Relaxed structures from a DFT study of one HCl molecule in fluorosilicate glass (SiOF) with 7% F (modelled as Si36F8O68)

They can include metastable forms, forms that only their symmetry keeps from distorting, and reference structures, such as a clean host or a free molecule. Many lattices were held, and may come from another functional. Learned potentials proposed many of the starting structures, and made any amorphous part.

A cell of the film with one added HCl (1 Cl, 8 F, 1 H, 68 O and 36 Si atoms), relaxed in r2SCAN+rVV10:
114
Lattice="11.7977 -0.0413 0.3888 -0.0411 11.6705 -0.2597 0.3926 -0.262 12.277" pbc="T T T"
Si 7.211 6.907 0.239
O 0.212 0.332 0.278
Si 2.58 4.033 0.336
O 3.952 4.933 0.359
Si 5.696 9.418 0.376
O 2.967 2.498 0.715
O 9.689 4.197 0.883
O 6.219 7.989 0.887
O 4.212 9.606 0.947
O 6.669 10.569 0.944
Si 2.689 9.133 1.043
Si 6.505 0.493 1.13
O 4.923 0.787 1.246
O 9.578 0.906 1.222
O 1.5 4.559 1.409
O 8.134 6.309 1.401
O 1.825 10.457 1.373
Si 0.384 11.149 1.365
Si 3.968 1.924 1.843
Si 8.659 4.889 1.919
O 11.015 9.993 1.927
O 7.332 3.958 2.047
F 10.571 7.467 1.955
O 2.487 8.024 2.193
O 7.305 1.146 2.383
O 4.883 3.137 2.392
Si 8.899 1.123 2.653
F 0.318 0.477 2.854
Si 10.737 8.73 2.893
Si 6.048 4.021 3.015
Si 1.231 4.581 3.014
O 3.134 1.375 3.121
F 5.569 5.527 3.105
O 9.44 2.411 3.408
O 9.352 5.006 3.38
O 1.185 6.109 3.494
Si 1.591 7.662 3.479
O 0.22 8.536 3.454
F 9.242 -0.089 3.609
O 2.41 3.81 3.809
O 11.645 3.802 3.777
O 9.419 8.893 3.795
Si 10.07 3.728 4.089
Si 2.791 2.342 4.385
O 6.399 3.505 4.505
O 2.408 8.028 4.812
O 7.606 10.322 5.11
O 6.325 0.987 5.234
O 1.565 1.757 5.215
Si 8.801 9.256 5.234
O 4.093 2.456 5.34
Si 5.693 2.455 5.504
O 9.758 3.673 5.665
F 8.173 7.916 5.827
F 5.136 10.502 5.773
Si 6.51 11.28 5.787
O 0.216 11.374 5.837
H 6.46 6.806 6.32
O 9.918 9.749 6.279
Si 2.037 8.277 6.356
O 0.502 8.789 6.443
Si 0.736 1.203 6.465
Cl 5.296 6.338 6.601
Si 11.36 10.047 6.95
F 6.003 2.879 6.994
O 3.025 9.392 6.957
Si 9.897 2.944 7.101
O 11.283 2.127 7.152
O 2.172 6.894 7.176
O 8.688 1.904 7.371
O 6.94 -0.042 7.563
O 1.66 1.2 7.777
O 9.855 4.08 8.237
Si 3.724 9.911 8.308
Si 7.925 0.914 8.405
Si 1.679 6.045 8.45
O 5.235 9.345 8.51
O 11.192 10.397 8.519
O 3.783 -0.152 8.591
O 2.558 4.694 8.555
O 11.924 5.653 8.648
Si 2.748 1.03 8.933
O 8.987 -0.01 9.181
O 3.576 2.38 9.175
Si 10.485 5.2 9.204
O 9.517 6.497 9.198
O 7.104 7.617 9.283
O 7.077 1.712 9.523
Si 9.95 10.57 9.538
O 2.835 9.367 9.566
Si 3.339 3.883 9.706
Si 5.756 8.398 9.719
O 9.241 9.129 9.674
O 1.903 6.89 9.817
Si 8.626 7.656 9.877
O 4.771 4.566 10.063
O 4.498 7.45 10.174
F 1.959 0.661 10.257
Si 2.955 7.969 10.384
O 10.696 4.542 10.675
O 10.485 11.134 10.947
O 6.114 9.29 11.033
Si 7.336 2.103 11.066
O 8.715 2.931 11.141
O 2.438 3.832 11.08
Si 5.511 4.496 11.51
O 8.585 7.363 11.463
O 11.149 2.048 11.634
O 6.129 3.003 11.637
Si 10.183 3.36 11.648
O 6.707 5.548 11.721
O 2.602 8.206 11.93
O 7.438 0.78 11.987
Si 11.027 0.557 12.276

A cell of the film with one added HCl (1 Cl, 8 F, 1 H, 68 O and 36 Si atoms), relaxed in r2SCAN+rVV10:
114
Lattice="11.7977 -0.0413 0.3888 -0.0411 11.6705 -0.2597 0.3926 -0.262 12.277" pbc="T T T"
Si 7.218 6.888 0.209
O 0.19 0.338 0.291
Si 2.568 4.014 0.327
O 3.933 4.928 0.353
Si 5.685 9.407 0.366
O 2.961 2.483 0.715
O 6.214 7.967 0.848
O 9.754 4.228 0.896
O 4.193 9.569 0.921
O 6.661 10.549 0.945
Si 2.665 9.119 1.029
Si 6.489 0.471 1.134
O 4.901 0.747 1.238
O 9.555 0.944 1.22
O 1.475 4.536 1.388
O 8.117 6.293 1.393
O 1.812 10.45 1.355
Si 0.373 11.148 1.372
Si 3.962 1.897 1.835
Si 8.687 4.889 1.913
O 10.995 10.004 1.942
O 7.375 3.925 2.01
F 10.496 7.494 1.967
O 2.436 8.013 2.178
O 7.279 1.129 2.392
O 4.91 3.096 2.36
Si 8.875 1.126 2.655
F 0.333 0.472 2.866
F 5.567 5.503 2.949
Si 10.686 8.75 2.912
Si 6.074 3.995 2.95
Si 1.205 4.562 2.992
O 3.14 1.376 3.129
H 5.654 7.484 3.15
O 9.399 2.411 3.428
O 9.35 5.006 3.386
O 1.128 6.093 3.458
Si 1.538 7.646 3.463
O 0.174 8.528 3.46
F 9.241 -0.092 3.591
O 2.403 3.814 3.785
O 11.632 3.764 3.765
O 9.378 8.932 3.822
Cl 5.459 8.457 3.959
Si 10.057 3.72 4.095
Si 2.802 2.358 4.383
O 6.397 3.58 4.474
O 2.345 7.981 4.807
O 1.597 1.776 5.241
O 7.653 10.43 5.195
O 6.381 1.083 5.266
O 4.114 2.504 5.321
Si 8.799 9.305 5.28
Si 5.712 2.535 5.497
O 9.762 3.675 5.673
F 5.125 10.632 5.773
Si 6.522 11.369 5.823
F 8.185 7.994 5.916
O 0.317 11.35 5.863
O 9.969 9.797 6.272
Si 2.035 8.244 6.357
Si 0.765 1.202 6.479
O 0.511 8.77 6.512
O 3.064 9.349 6.911
F 6.005 3.023 6.971
Si 11.397 10.054 6.973
O 11.274 2.085 7.127
Si 9.905 2.929 7.1
O 2.214 6.864 7.179
O 8.686 1.903 7.379
O 6.875 0.032 7.62
O 1.654 1.246 7.815
O 9.88 4.055 8.245
Si 3.724 9.879 8.278
Si 7.921 0.941 8.436
Si 1.701 6.007 8.441
O 2.56 4.641 8.539
O 5.237 9.322 8.494
O 11.198 10.435 8.534
O 3.759 -0.184 8.567
O 11.941 5.641 8.636
Si 2.754 1.009 8.948
O 8.962 -0.021 9.191
O 3.612 2.341 9.199
Si 10.5 5.193 9.195
O 9.529 6.487 9.175
O 7.109 7.61 9.284
O 2.823 9.322 9.522
Si 9.945 10.574 9.543
O 7.112 1.772 9.555
Si 3.344 3.849 9.702
Si 5.766 8.401 9.718
O 9.258 9.119 9.665
O 1.935 6.834 9.816
Si 8.639 7.645 9.857
O 4.766 4.553 10.059
O 4.514 7.448 10.182
F 1.981 0.628 10.277
Si 2.959 7.944 10.372
O 10.704 4.547 10.673
O 6.121 9.303 11.024
O 10.461 11.138 10.96
Si 7.343 2.122 11.109
O 2.434 3.802 11.069
O 8.712 2.959 11.221
O 8.603 7.337 11.443
Si 5.498 4.489 11.51
O 11.152 2.051 11.627
O 6.114 2.998 11.667
Si 10.204 3.375 11.663
O 6.702 5.534 11.702
O 2.582 8.199 11.909
O 7.429 0.778 12.001
Si 11.011 0.566 12.281

A cell of the film with one added HCl (1 Cl, 8 F, 1 H, 68 O and 36 Si atoms), relaxed in r2SCAN+rVV10:
114
Lattice="11.7977 -0.0413 0.3888 -0.0411 11.6705 -0.2597 0.3926 -0.262 12.277" pbc="T T T"
O 0.153 0.288 0.219
Si 7.203 6.918 0.205
Si 2.56 4.04 0.303
O 3.927 4.948 0.325
Si 5.707 9.437 0.369
O 2.949 2.508 0.695
O 9.694 4.215 0.917
O 6.231 8.005 0.874
O 6.683 10.591 0.924
Si 2.732 9.088 1.037
O 4.234 9.637 0.971
Si 6.504 0.514 1.119
O 4.92 0.805 1.216
O 1.786 10.379 1.228
O 9.58 0.986 1.251
Si 0.375 11.122 1.304
O 1.476 4.577 1.368
O 8.141 6.323 1.361
Si 3.956 1.933 1.817
Si 8.643 4.912 1.929
F 10.546 7.5 2.021
O 10.982 10.021 1.997
O 7.311 3.989 2.053
O 2.521 8.056 2.253
O 7.286 1.168 2.383
O 4.862 3.152 2.364
Si 8.876 1.16 2.674
F 0.411 0.478 2.775
Si 6.014 4.042 3.003
Si 1.204 4.588 2.972
Si 10.727 8.768 2.973
O 3.127 1.37 3.091
F 5.524 5.544 3.086
O 9.32 5.04 3.395
O 9.38 2.441 3.471
O 1.168 6.115 3.462
Si 1.593 7.663 3.503
O 0.231 8.551 3.493
F 9.226 -0.067 3.607
O 11.612 3.817 3.721
O 2.373 3.8 3.765
O 9.415 8.909 3.877
Si 10.05 3.764 4.1
Si 2.745 2.331 4.349
O 6.336 3.529 4.501
O 2.393 7.984 4.855
O 6.274 1 5.214
O 1.505 1.744 5.16
O 7.632 10.383 5.167
O 4.034 2.455 5.321
Si 8.791 9.277 5.317
Si 5.634 2.462 5.487
O 9.813 3.74 5.688
F 5.132 10.495 5.768
Si 6.484 11.311 5.795
F 8.139 7.964 5.909
O 0.261 11.335 5.882
O 9.931 9.757 6.344
Si 2.028 8.231 6.399
Si 0.732 1.193 6.451
O 0.497 8.748 6.514
F 5.929 2.9 6.976
O 3.024 9.344 6.988
Si 11.378 10.028 7.011
O 11.251 2.079 7.149
Si 9.906 2.968 7.107
O 2.218 6.841 7.196
O 8.641 1.982 7.331
O 6.866 0.044 7.569
O 1.708 1.251 7.724
O 9.899 4.074 8.275
Si 7.906 0.976 8.372
Si 1.74 5.946 8.444
Si 3.706 9.846 8.352
O 3.674 11.449 8.396
O 2.563 4.553 8.476
O 5.237 9.327 8.509
O 11.21 10.396 8.58
O 11.967 5.637 8.676
Si 2.713 0.997 8.939
O 9.004 0.03 9.059
O 3.604 2.294 9.241
Si 10.512 5.225 9.22
O 9.564 6.537 9.166
O 7.131 7.607 9.24
O 7.103 1.761 9.529
Si 9.906 10.616 9.516
O 2.851 9.235 9.606
O 9.153 9.195 9.625
Si 3.341 3.82 9.686
Si 5.802 8.389 9.705
O 2.076 6.689 9.839
Si 8.647 7.682 9.838
O 4.761 4.536 10.032
O 4.603 7.376 10.144
F 1.828 0.651 10.207
Si 3.053 7.829 10.403
O 10.684 4.606 10.716
O 10.343 11.238 10.932
O 2.42 3.815 11.047
O 6.121 9.29 11.024
Si 7.346 2.138 11.074
O 8.716 2.977 11.168
O 8.577 7.369 11.424
Cl 11.604 8.322 11.379
Si 5.494 4.506 11.486
O 11.155 2.095 11.646
O 6.126 3.022 11.643
Si 10.186 3.402 11.672
O 6.685 5.564 11.699
O 7.451 0.808 11.984
O 2.776 8.014 11.968
Si 10.981 0.598 12.269
H 11.156 7.577 12.327

A cell of the film with one added HCl (1 Cl, 8 F, 1 H, 68 O and 36 Si atoms), relaxed in r2SCAN+rVV10:
114
Lattice="11.7977 -0.0413 0.3888 -0.0411 11.6705 -0.2597 0.3926 -0.262 12.277" pbc="T T T"
O 0.207 0.327 0.24
Si 7.219 6.891 0.248
Si 2.568 3.995 0.324
O 3.925 4.92 0.36
Si 5.726 9.415 0.373
O 2.973 2.469 0.724
O 9.683 4.177 0.893
O 6.234 7.983 0.89
O 4.23 9.616 0.9
Si 2.708 9.155 1.024
O 6.685 10.557 0.977
Si 6.503 0.479 1.177
O 9.552 0.869 1.17
O 4.923 0.766 1.322
O 1.848 10.486 1.329
Si 0.394 11.15 1.328
O 1.46 4.512 1.372
O 8.139 6.291 1.415
Si 3.961 1.918 1.875
Si 8.653 4.865 1.931
O 11.036 9.982 1.884
F 10.573 7.457 2.009
O 7.318 3.945 2.057
O 2.526 8.081 2.206
O 7.327 1.12 2.421
O 4.871 3.143 2.403
Si 8.93 1.099 2.621
F 0.328 0.479 2.815
Si 10.747 8.756 2.897
Si 6.022 4.057 3.003
Si 1.217 4.603 2.979
F 5.546 5.566 3.022
O 3.122 1.404 3.163
O 9.491 2.404 3.322
O 9.325 4.972 3.409
O 1.18 6.147 3.386
O 0.249 8.603 3.443
Si 1.596 7.692 3.459
F 9.345 -0.089 3.573
O 11.648 3.826 3.799
O 2.411 3.863 3.784
O 9.421 8.948 3.782
Si 10.077 3.687 4.087
Si 2.765 2.404 4.397
O 6.34 3.618 4.526
O 2.395 7.986 4.82
O 7.692 10.538 5.069
O 1.517 1.847 5.213
Si 8.796 9.373 5.205
O 6.282 1.097 5.25
O 4.048 2.541 5.376
H 9.423 6.203 5.407
Si 5.65 2.557 5.528
O 9.716 3.523 5.644
F 5.177 10.514 5.649
F 8.009 8.122 5.782
O 0.296 11.365 5.803
Si 6.501 11.368 5.751
Cl 10.529 6.512 5.981
O 9.948 9.795 6.244
Si 2.052 8.258 6.365
Si 0.75 1.206 6.461
O 0.54 8.818 6.492
O 3.098 9.339 6.934
Si 11.386 10.072 6.927
F 5.972 3.003 7.009
Si 9.879 2.878 7.118
O 11.253 2.047 7.2
O 2.179 6.873 7.187
O 8.656 1.868 7.426
O 6.839 -0.007 7.561
O 1.706 1.214 7.749
O 9.871 4.048 8.217
Si 3.752 9.879 8.299
Si 7.862 0.88 8.434
O 2.587 4.656 8.54
Si 1.706 6.009 8.461
O 5.264 9.324 8.514
O 11.173 10.466 8.48
O 3.796 -0.184 8.569
O 11.951 5.614 8.692
Si 2.778 1.012 8.914
O 8.88 -0.107 9.187
O 3.627 2.348 9.169
Si 10.495 5.16 9.198
O 9.518 6.444 9.205
O 7.125 7.595 9.286
O 2.849 9.33 9.544
Si 9.933 10.545 9.511
O 7.038 1.687 9.563
Si 3.363 3.848 9.697
Si 5.797 8.398 9.733
O 9.308 9.068 9.659
O 1.96 6.841 9.829
Si 8.649 7.617 9.877
O 4.781 4.557 10.068
F 1.976 0.644 10.229
O 4.54 7.456 10.205
Si 2.984 7.949 10.389
O 10.678 4.511 10.676
O 10.475 11.126 10.907
O 6.181 9.298 11.032
Si 7.311 2.087 11.1
O 2.449 3.776 11.06
O 8.695 2.906 11.163
Si 5.5 4.489 11.528
O 8.595 7.335 11.466
O 11.141 2.037 11.619
O 6.109 2.994 11.668
Si 10.168 3.34 11.655
O 6.699 5.534 11.745
O 2.608 8.2 11.927
O 7.407 0.77 12.027
Si 11.018 0.539 12.24

A cell of the film with one added HCl (1 Cl, 8 F, 1 H, 68 O and 36 Si atoms), relaxed in r2SCAN+rVV10:
114
Lattice="11.7977 -0.0413 0.3888 -0.0411 11.6705 -0.2597 0.3926 -0.262 12.277" pbc="T T T"
O 0.232 0.25 0.168
Si 7.207 6.914 0.227
Si 2.566 3.934 0.3
O 3.91 4.877 0.348
Si 5.773 9.482 0.391
O 2.983 2.412 0.697
O 9.651 4.16 0.896
O 6.238 8.021 0.868
O 6.819 10.591 0.913
Si 6.628 0.514 1.118
O 4.335 9.739 1.05
O 5.038 0.783 1.156
Si 2.809 9.29 1.189
O 9.649 0.811 1.272
O 1.41 4.465 1.283
Si 0.443 11.21 1.334
O 8.141 6.311 1.38
O 1.927 10.621 1.427
Si 4.034 1.855 1.79
Si 8.645 4.894 1.929
F 10.612 7.501 1.951
O 11.156 10.003 2.012
O 7.314 3.979 2.073
O 4.906 3.094 2.341
O 7.38 1.153 2.408
O 2.634 8.251 2.401
F 0.303 0.656 2.707
Si 8.974 1.119 2.688
Si 1.267 4.55 2.899
Si 10.813 8.725 2.934
Si 6.012 4.011 3.011
O 3.266 1.226 3.07
F 5.486 5.502 3.095
O 1.433 6.086 3.317
O 9.508 2.446 3.376
O 9.331 5.029 3.391
O 2.433 3.638 3.544
O 0.255 8.429 3.522
Si 1.683 7.65 3.552
F 9.317 -0.043 3.703
O 11.651 3.922 3.776
O 9.477 8.93 3.798
Si 10.086 3.767 4.092
Si 2.777 2.225 4.258
O 6.319 3.498 4.512
O 1.51 1.613 5.004
O 2.381 7.892 4.983
O 7.61 10.338 5.078
O 6.243 0.958 5.19
Si 8.798 9.258 5.22
O 4.002 2.428 5.306
Si 5.607 2.419 5.476
O 9.778 3.659 5.668
F 8.162 7.919 5.774
F 5.141 10.448 5.782
O 0.309 11.215 5.758
Si 6.491 11.268 5.757
Cl 1.107 4.549 6.042
Si 0.745 1.085 6.306
O 9.889 9.751 6.299
Si 1.997 8.297 6.489
O 0.428 8.691 6.529
Si 11.345 9.998 6.95
O 11.217 1.891 7.014
F 5.902 2.836 6.972
H 1.969 4.323 6.986
O 2.914 9.522 7.008
Si 9.963 2.9 7.088
O 8.677 1.98 7.447
O 6.926 -0.001 7.517
O 2.273 7.077 7.505
O 1.739 1.201 7.565
O 10.144 4.026 8.224
Si 7.907 0.92 8.401
Si 3.656 9.939 8.38
O 5.164 9.347 8.534
O 11.189 10.462 8.493
O 2.497 4.783 8.65
O 3.75 -0.126 8.701
Si 1.669 6.187 8.696
Si 2.71 1.089 8.825
O 11.899 5.931 8.894
O 3.556 2.442 9.007
O 8.929 -0.066 9.158
O 9.377 6.364 9.18
Si 10.51 5.207 9.252
O 7.067 7.658 9.282
O 7.045 1.681 9.537
Si 9.927 10.541 9.503
O 9.298 9.052 9.593
Si 3.341 3.88 9.693
O 2.803 9.361 9.652
Si 8.601 7.617 9.839
Si 5.747 8.455 9.758
F 1.798 0.853 10.099
O 4.766 4.565 10.061
O 1.951 6.879 10.126
O 4.527 7.497 10.283
Si 2.999 8.022 10.556
O 10.729 4.536 10.717
O 10.418 11.09 10.934
O 2.448 3.704 11.042
O 6.127 9.375 11.046
Si 7.353 2.128 11.052
O 8.696 3.017 11.063
O 8.57 7.359 11.432
Si 5.494 4.485 11.521
O 11.075 2.003 11.636
O 6.126 2.996 11.632
Si 10.162 3.351 11.653
O 6.669 5.553 11.75
O 7.585 0.844 12.003
O 2.715 8.314 12.102
Si 11.01 0.498 12.254

A cell of the film with one added HCl (1 Cl, 8 F, 1 H, 68 O and 36 Si atoms), relaxed in r2SCAN+rVV10:
114
Lattice="11.7977 -0.0413 0.3888 -0.0411 11.6705 -0.2597 0.3926 -0.262 12.277" pbc="T T T"
Si 7.187 6.885 0.225
O 0.154 0.311 0.278
Si 2.543 4.04 0.338
O 3.92 4.933 0.351
Si 5.64 9.382 0.378
O 2.921 2.502 0.712
O 9.641 4.161 0.882
O 6.186 7.957 0.875
Si 2.63 9.088 1.033
O 4.157 9.551 0.958
O 6.597 10.541 0.956
Si 6.431 0.464 1.137
O 9.51 0.893 1.195
O 4.851 0.765 1.269
O 1.768 10.416 1.344
O 1.466 4.575 1.409
O 8.107 6.284 1.388
Si 0.328 11.111 1.354
Si 3.908 1.921 1.85
Si 8.617 4.864 1.918
O 10.954 9.959 1.902
O 7.283 3.943 2.046
F 10.536 7.43 1.972
O 2.406 7.983 2.182
O 7.245 1.125 2.377
O 4.832 3.128 2.393
Si 8.841 1.097 2.634
F 0.272 0.421 2.857
Si 10.675 8.712 2.89
Si 6.003 4.006 3.018
Si 1.169 4.58 3.009
O 3.059 1.392 3.126
F 5.525 5.511 3.113
F 9.154 11.548 3.314
O 9.386 2.379 3.398
O 9.31 4.974 3.378
O 1.072 6.103 3.498
Si 1.512 7.648 3.477
O 0.159 8.55 3.461
O 11.599 3.761 3.75
O 2.359 3.835 3.817
O 9.352 8.876 3.781
Si 10.026 3.691 4.079
Si 2.726 2.362 4.39
O 6.354 3.474 4.502
O 2.346 8.002 4.803
O 7.569 10.329 5.105
O 6.241 0.962 5.238
O 1.495 1.79 5.221
Si 8.754 9.247 5.23
O 4.03 2.469 5.344
Si 5.632 2.437 5.502
O 9.73 3.627 5.657
F 5.089 10.455 5.768
O 0.235 11.346 5.828
Si 6.451 11.255 5.786
F 8.14 7.928 5.852
O 9.896 9.769 6.237
Si 1.984 8.241 6.351
Si 0.692 1.19 6.468
O 0.454 8.763 6.456
Cl 5.339 6.173 6.62
Si 11.329 10.038 6.931
F 5.931 2.869 6.994
O 2.988 9.338 6.958
Si 9.836 2.906 7.099
O 11.206 2.061 7.173
H 4.483 5.394 7.174
O 2.11 6.843 7.15
O 8.608 1.885 7.365
O 6.865 -0.061 7.565
O 1.622 1.216 7.776
O 9.798 4.049 8.228
Si 3.683 9.881 8.301
Si 7.856 0.892 8.403
Si 1.637 6.007 8.438
O 2.568 4.68 8.537
O 5.196 9.325 8.508
O 11.142 10.409 8.495
O 3.727 -0.18 8.567
O 11.893 5.573 8.653
Si 2.701 1.003 8.932
O 8.921 -0.032 9.174
O 3.534 2.347 9.201
Si 10.434 5.162 9.197
O 9.493 6.477 9.186
O 7.068 7.596 9.29
O 7.011 1.689 9.526
Si 9.902 10.557 9.519
O 2.798 9.342 9.564
Si 3.307 3.856 9.716
Si 5.716 8.373 9.713
O 9.212 9.107 9.652
O 1.859 6.864 9.794
Si 8.596 7.635 9.864
O 4.746 4.533 10.057
O 4.456 7.412 10.145
F 1.91 0.615 10.247
Si 2.916 7.936 10.368
O 10.625 4.512 10.674
O 10.438 11.118 10.929
O 6.05 9.26 11.037
Si 7.278 2.065 11.071
O 8.668 2.87 11.15
O 2.397 3.841 11.08
Si 5.483 4.478 11.51
O 8.561 7.345 11.452
O 11.115 2.027 11.625
O 6.085 2.98 11.65
Si 10.131 3.325 11.648
O 6.685 5.524 11.705
O 2.564 8.157 11.915
O 7.352 0.736 11.984
Si 10.975 0.536 12.264

A cell of the film with one added HCl (1 Cl, 8 F, 1 H, 68 O and 36 Si atoms), relaxed in r2SCAN+rVV10:
114
Lattice="11.9523 0.2526 0.0195 0.2552 12.1574 0.1109 0.0205 0.1107 12.0461" pbc="T T T"
O 4.26 2.711 0.03
Si 3.595 1.248 0.143
O 8.892 10.141 0.198
Cl 1.483 5.037 0.427
F 4.394 6.873 0.403
O 1.069 8.784 0.654
Si 7.451 10.056 0.936
O 9.393 1.039 1.001
O 7.925 6.277 0.955
O 10.558 8.255 1.122
O 3.868 10.441 1.077
H 2.309 5.111 1.406
O 3.43 0.792 1.698
O 7.407 8.685 1.777
Si 11.922 8.798 1.831
O 7.236 11.265 1.986
Si 7.601 7.165 2.265
Si 3.406 11.424 2.293
O 11.518 10.221 2.5
Si 9.799 1.076 2.557
O 11.353 0.68 2.735
O 1.862 11.201 2.678
O 0.617 7.58 2.926
O 6.21 6.695 2.957
O 9.537 2.539 3.18
F 3.5 4.429 3.236
Si 0.351 11.183 3.211
O 8.779 7.063 3.365
Si 7.699 11.517 3.51
O 9.168 12.169 3.513
O 4.254 11.086 3.618
F 6.411 0.363 4.047
O 4.443 8.489 3.973
Si 5.47 7.267 4.276
O 11.077 6.25 4.384
Si 0.231 7.162 4.436
O 7.72 10.15 4.364
O 9.017 4.709 4.506
Si 9.104 3.118 4.617
Si 9.474 6.238 4.561
Si 4.034 4.573 4.721
Si 4.25 9.921 4.726
O 12.187 11.214 4.829
O 4.661 6.041 4.931
O 7.628 2.607 5.029
O 5.119 3.418 4.976
O 1.51 6.612 5.245
O 11.553 8.678 5.233
O 6.6 7.891 5.272
Si 6.918 9.454 5.595
O 2.891 9.905 5.583
O 2.804 4.407 5.749
O 5.481 10.186 5.746
O 10.137 2.635 5.757
Si 6.436 3.254 5.882
Si 11.69 10.131 5.92
O 9.125 6.9 5.99
F 6.876 4.709 6.365
Si 1.865 5.541 6.401
O 10.246 10.529 6.522
O 0.06 1.002 6.891
O 7.765 9.634 6.935
O 0.556 4.873 7.041
O 0.815 9.81 7.115
Si 2.394 10.185 7.093
Si 10.631 2.066 7.175
O 6.149 2.39 7.199
O 2.542 11.761 7.449
F 2.651 6.308 7.539
Si 9.238 6.961 7.592
Si 9.219 9.877 7.592
F 2.259 2.149 7.715
Si 1.378 0.84 7.813
O 9.523 1.121 7.864
O 10.228 5.834 8.147
O 9.763 8.422 8.056
O 3.262 9.302 8.125
O 10.948 3.304 8.176
Si 11.463 4.824 8.248
F 7.801 6.734 8.209
Si 6.564 2.289 8.748
O 9.046 10.883 8.834
Si 8.717 0.309 9.017
O 7.166 0.806 9.021
O 7.749 3.352 9.145
O 0.867 0.664 9.319
F 0.221 4.773 9.622
O 5.273 2.667 9.652
Si 3.287 8.941 9.7
O 4.031 7.529 9.951
O 1.734 8.928 10.169
O 9.366 0.546 10.47
O 4.068 10.102 10.51
O 8.529 5.418 10.632
Si 8.116 3.869 10.651
O 4.71 5.072 10.708
Si 0.861 0.588 10.925
O 6.473 7.068 10.909
O 11.151 9.604 10.937
Si 5.231 3.57 11.01
Si 4.911 6.653 10.976
O 9.003 7.925 11.083
O 9.358 3.056 11.254
Si 0.778 9.598 11.274
O 4.565 0.259 11.444
Si 7.977 6.715 11.405
O 1.08 11.179 11.436
O 2.16 1.331 11.5
O 11.523 1.596 11.534
Si 9.916 1.58 11.576
O 6.768 3.661 11.554
Si 9.913 9.037 11.827
Si 4.768 10.806 11.77
O 6.268 10.221 11.912

A cell of the film with one added HCl (1 Cl, 8 F, 1 H, 68 O and 36 Si atoms), relaxed in r2SCAN+rVV10:
114
Lattice="11.9523 0.2526 0.0195 0.2552 12.1574 0.1109 0.0205 0.1107 12.0461" pbc="T T T"
Si 3.597 1.227 0.107
O 8.915 10.142 0.178
F 4.365 6.89 0.372
O 1.067 8.748 0.639
Si 7.474 10.062 0.917
O 9.375 1.045 0.994
O 7.93 6.285 0.952
O 3.885 10.421 1.041
O 10.557 8.232 1.097
O 3.404 0.769 1.667
O 7.429 8.698 1.768
Si 11.916 8.774 1.818
O 7.254 11.279 1.956
Si 7.611 7.178 2.26
Si 3.4 11.384 2.258
Si 9.806 1.076 2.545
O 11.507 10.194 2.486
O 1.857 11.137 2.621
O 11.353 0.648 2.685
O 6.217 6.72 2.95
O 0.605 7.546 2.907
O 9.574 2.542 3.175
Si 0.352 11.159 3.183
H 2.63 1.854 3.338
F 3.403 4.436 3.409
O 8.789 7.074 3.36
Si 7.693 11.543 3.486
O 9.162 12.192 3.511
O 4.257 11.076 3.582
F 6.387 0.39 3.991
O 4.441 8.493 3.983
Si 5.487 7.285 4.279
Cl 1.929 1.753 4.414
O 11.072 6.231 4.384
Si 0.235 7.135 4.423
O 7.714 10.185 4.35
O 8.996 4.709 4.475
Si 9.108 3.12 4.602
Si 9.47 6.232 4.554
Si 4.251 9.935 4.715
Si 4.042 4.605 4.845
O 12.187 11.198 4.8
O 7.63 2.597 5.001
O 5.124 3.432 5.035
O 4.72 6.059 4.967
O 1.514 6.573 5.224
O 11.572 8.658 5.222
O 6.622 7.926 5.259
Si 6.922 9.488 5.585
O 2.892 9.94 5.569
O 5.481 10.214 5.733
O 10.13 2.661 5.761
Si 6.461 3.232 5.898
Si 11.699 10.118 5.898
O 2.915 4.515 5.993
O 9.119 6.88 5.989
F 6.932 4.667 6.413
Si 1.843 5.607 6.478
O 10.255 10.518 6.5
O 0.05 1.012 6.89
O 7.767 9.67 6.926
O 0.533 4.886 7.059
O 0.82 9.812 7.098
Si 2.395 10.2 7.082
Si 10.621 2.077 7.174
O 6.194 2.337 7.199
O 2.532 11.769 7.469
F 2.463 6.502 7.627
Si 9.224 6.957 7.589
Si 9.228 9.881 7.578
Si 1.354 0.837 7.83
F 2.228 2.153 7.79
O 9.508 1.127 7.85
O 9.755 8.42 8.038
O 3.271 9.311 8.102
O 10.936 3.304 8.188
O 10.201 5.83 8.168
F 7.783 6.75 8.204
Si 11.443 4.827 8.266
Si 6.58 2.268 8.755
O 9.075 10.881 8.828
Si 8.735 0.304 9.018
O 7.181 0.79 9.061
O 7.757 3.341 9.148
O 0.804 0.626 9.321
O 5.28 2.662 9.642
F 0.2 4.773 9.641
Si 3.301 8.936 9.672
O 4.041 7.519 9.915
O 1.754 8.93 10.16
O 9.408 0.544 10.459
O 4.097 10.089 10.479
O 8.527 5.413 10.632
Si 8.119 3.863 10.651
O 4.699 5.065 10.708
Si 0.847 0.567 10.925
O 6.47 7.057 10.905
O 11.164 9.583 10.914
Si 5.232 3.564 11.001
Si 4.908 6.65 10.96
O 8.996 7.924 11.063
O 9.366 3.055 11.253
Si 0.786 9.581 11.266
O 4.581 0.246 11.426
Si 7.975 6.713 11.4
O 2.167 1.312 11.454
O 1.077 11.163 11.453
Si 9.925 1.581 11.578
O 11.535 1.595 11.567
O 6.767 3.656 11.55
Si 4.793 10.79 11.741
Si 9.92 9.026 11.804
O 6.294 10.216 11.888
O 4.273 2.807 12.058
